Relaxed structures: Ti2Nb2GaC3

The amount of Zr in Ti2Nb2GaC3 was varied, by putting it in place of one Ti atom in cells of 48 and 16 atoms. In each cell the atoms and the lattice relaxed.

Ti2Nb2GaC3 (P63/mmc), relaxed in PBEsol:
{"group": "P6_3/mmc", "cell": {"a": 3.1, "c": 23.414}, "sites": [["C", "2a", 0, 0, 0], ["C", "4f", "1/3", "2/3", 0.6128], ["Ga", "2c", "1/3", "2/3", 0.25], ["Nb", "4f", "1/3", "2/3", 0.056], ["Ti", "4e", 0, 0, 0.1591]]}

Ti2Nb2GaC3 (P63/mmc), relaxed in r2SCAN+SOC:
{"group": "P6_3/mmc", "cell": {"a": 3.123, "c": 23.551}, "sites": [["C", "2a", 0, 0, 0], ["C", "4f", "1/3", "2/3", 0.6128], ["Ga", "2c", "1/3", "2/3", 0.25], ["Nb", "4f", "1/3", "2/3", 0.0559], ["Ti", "4e", 0, 0, 0.1592]]}

Ti2Nb2GaC3 (P63/mmc), relaxed in HSE06:
{"group": "P6_3/mmc", "cell": {"a": 3.105, "c": 23.502}, "sites": [["C", "2a", 0, 0, 0], ["C", "4f", "1/3", "2/3", 0.6125], ["Ga", "2c", "1/3", "2/3", 0.25], ["Nb", "4f", "1/3", "2/3", 0.0556], ["Ti", "4e", 0, 0, 0.1585]]}

Zr substituting for Ti in Ti2Nb2GaC3 (P63/mmc), 8.33% Zr, relaxed in r2SCAN:
{"group": "P31m", "cell": {"a": 5.425, "c": 23.633}, "sites": [["C", "1a", 0, 0, 0.5009], ["C", "1a", 0, 0, 0.9985], ["C", "2b", "1/3", "2/3", 0.501], ["C", "2b", "1/3", "2/3", 0.9984], ["C", "3c", 0, 0.3334, 0.8861], ["C", "3c", 0, 0.3334, 0.6132], ["C", "3c", 0, 0.6609, 0.1102], ["C", "3c", 0, 0.6684, 0.3887], ["Ga", "3c", 0, 0.3707, 0.2521], ["Ga", "3c", 0, 0.6669, 0.7497], ["Nb", "3c", 0, 0.332, 0.0543], ["Nb", "3c", 0, 0.3327, 0.4454], ["Nb", "3c", 0, 0.6667, 0.5566], ["Nb", "3c", 0, 0.6672, 0.9427], ["Ti", "1a", 0, 0, 0.3403], ["Ti", "1a", 0, 0, 0.6594], ["Ti", "1a", 0, 0, 0.8399], ["Ti", "2b", "1/3", "2/3", 0.1569], ["Ti", "2b", "1/3", "2/3", 0.3437], ["Ti", "2b", "1/3", "2/3", 0.6593], ["Ti", "2b", "1/3", "2/3", 0.84], ["Zr", "1a", 0, 0, 0.1651]]}

Zr substituting for Ti in Ti2Nb2GaC3 (P63/mmc), 8.33% Zr, relaxed in PBEsol:
{"group": "P31m", "cell": {"a": 5.384, "c": 23.493}, "sites": [["C", "1a", 0, 0, 0.0016], ["C", "1a", 0, 0, 0.4991], ["C", "2b", "1/3", "2/3", 0.0016], ["C", "2b", "1/3", "2/3", 0.4989], ["C", "3c", 0, 0.3317, 0.6112], ["C", "3c", 0, 0.339, 0.8899], ["C", "3c", 0, 0.6666, 0.1138], ["C", "3c", 0, 0.6666, 0.3868], ["Ga", "3c", 0, 0.3332, 0.2503], ["Ga", "3c", 0, 0.631, 0.7478], ["Nb", "3c", 0, 0.3329, 0.0574], ["Nb", "3c", 0, 0.3334, 0.4434], ["Nb", "3c", 0, 0.6671, 0.5546], ["Nb", "3c", 0, 0.6679, 0.9458], ["Ti", "1a", 0, 0, 0.16], ["Ti", "1a", 0, 0, 0.3407], ["Ti", "1a", 0, 0, 0.6594], ["Ti", "2b", "1/3", "2/3", 0.1599], ["Ti", "2b", "1/3", "2/3", 0.3407], ["Ti", "2b", "1/3", "2/3", 0.6562], ["Ti", "2b", "1/3", "2/3", 0.8432], ["Zr", "1a", 0, 0, 0.8352]]}

Zr substituting for Ti in Ti2Nb2GaC3 (P63/mmc), 8.33% Zr, relaxed in r2SCAN+SOC:
{"group": "P31m", "cell": {"a": 5.425, "c": 23.626}, "sites": [["C", "1a", 0, 0, 0.0015], ["C", "1a", 0, 0, 0.4991], ["C", "2b", "1/3", "2/3", 0.0016], ["C", "2b", "1/3", "2/3", 0.499], ["C", "3c", 0, 0.3316, 0.6113], ["C", "3c", 0, 0.339, 0.8897], ["C", "3c", 0, 0.6666, 0.3868], ["C", "3c", 0, 0.6666, 0.1139], ["Ga", "3c", 0, 0.3332, 0.2503], ["Ga", "3c", 0, 0.6291, 0.7479], ["Nb", "3c", 0, 0.3328, 0.0572], ["Nb", "3c", 0, 0.3333, 0.4435], ["Nb", "3c", 0, 0.6673, 0.5546], ["Nb", "3c", 0, 0.668, 0.9458], ["Ti", "1a", 0, 0, 0.16], ["Ti", "1a", 0, 0, 0.3407], ["Ti", "1a", 0, 0, 0.6597], ["Ti", "2b", "1/3", "2/3", 0.1599], ["Ti", "2b", "1/3", "2/3", 0.3407], ["Ti", "2b", "1/3", "2/3", 0.6562], ["Ti", "2b", "1/3", "2/3", 0.8432], ["Zr", "1a", 0, 0, 0.8349]]}

Zr substituting for Ti in Ti2Nb2GaC3 (P63/mmc), 8.33% Zr, relaxed in HSE06:
{"group": "P31m", "cell": {"a": 5.393, "c": 23.585}, "sites": [["C", "1a", 0, 0, 0.0015], ["C", "1a", 0, 0, 0.4991], ["C", "2b", "1/3", "2/3", 0.0017], ["C", "2b", "1/3", "2/3", 0.4989], ["C", "3c", 0, 0.3318, 0.6109], ["C", "3c", 0, 0.3402, 0.8902], ["C", "3c", 0, 0.6666, 0.3871], ["C", "3c", 0, 0.6666, 0.1135], ["Ga", "3c", 0, 0.3332, 0.2503], ["Ga", "3c", 0, 0.6349, 0.7477], ["Nb", "3c", 0, 0.3326, 0.057], ["Nb", "3c", 0, 0.3332, 0.4437], ["Nb", "3c", 0, 0.6673, 0.5543], ["Nb", "3c", 0, 0.6681, 0.9461], ["Ti", "1a", 0, 0, 0.1594], ["Ti", "1a", 0, 0, 0.3413], ["Ti", "1a", 0, 0, 0.6587], ["Ti", "2b", "1/3", "2/3", 0.1592], ["Ti", "2b", "1/3", "2/3", 0.3414], ["Ti", "2b", "1/3", "2/3", 0.6556], ["Ti", "2b", "1/3", "2/3", 0.8438], ["Zr", "1a", 0, 0, 0.8359]]}

Zr substituting for Ti in Ti2Nb2GaC3 (P63/mmc), 25% Zr, relaxed in r2SCAN:
16
Lattice="3.1524 0 0 -1.5762 2.7301 0 0 0 23.7921" pbc="T T T"
Nb 0 1.82 1.204
C 1.576 0.91 2.484
Zr 0 0 3.806
Ga 0 1.82 6.112
Ti 0 0 8.251
C 1.576 0.91 9.328
Nb 0 1.82 10.669
C 0 0 11.971
Nb 1.576 0.91 13.272
C 0 1.82 14.611
Ti 0 0 15.692
Ga 1.576 0.91 17.821
Ti 0 0 19.946
C 0 1.82 21.032
Nb 1.576 0.91 22.361
C 0 0 23.673

Zr substituting for Ti in Ti2Nb2GaC3 (P63/mmc), 25% Zr, relaxed in PBEsol:
16
Lattice="3.128 0 0 -1.564 2.7089 0 0 0 23.6561" pbc="T T T"
Nb 0 1.806 1.193
C 1.564 0.903 2.469
Zr 0 0 3.78
Ga 0 1.806 6.079
Ti 0 0 8.21
C 1.564 0.903 9.28
Nb 0 1.806 10.61
C 0 0 11.904
Nb 1.564 0.903 13.197
C 0 1.806 14.527
Ti 0 0 15.6
Ga 1.564 0.903 17.719
Ti 0 0 19.833
C 0 1.806 20.911
Nb 1.564 0.903 22.231
C 0 0 23.536

Zr substituting for Ti in Ti2Nb2GaC3 (P63/mmc), 25% Zr, relaxed in r2SCAN+SOC:
16
Lattice="3.1527 0 0 -1.5764 2.7303 0 0 0 23.7889" pbc="T T T"
Nb 0 1.82 1.203
C 1.576 0.91 2.484
Zr 0 0 3.806
Ga 0 1.82 6.111
Ti 0 0 8.251
C 1.576 0.91 9.326
Nb 0 1.82 10.67
C 0 0 11.969
Nb 1.576 0.91 13.268
C 0 1.82 14.61
Ti 0 0 15.688
Ga 1.576 0.91 17.819
Ti 0 0 19.943
C 0 1.82 21.029
Nb 1.576 0.91 22.359
C 0 0 23.669

Zr substituting for Ti in Ti2Nb2GaC3 (P63/mmc), 25% Zr, relaxed in HSE06:
16
Lattice="3.1335 0 0 -1.5668 2.7137 0 0 0 23.7522" pbc="T T T"
Nb 0 1.809 1.194
C 1.567 0.905 2.468
Zr 0 0 3.78
Ga 0 1.809 6.099
Ti 0 0 8.255
C 1.567 0.905 9.322
Nb 0 1.809 10.659
C 0 0 11.952
Nb 1.567 0.905 13.244
C 0 1.809 14.579
Ti 0 0 15.65
Ga 1.567 0.905 17.793
Ti 0 0 19.931
C 0 1.809 21.005
Nb 1.567 0.905 22.331
C 0 0 23.633
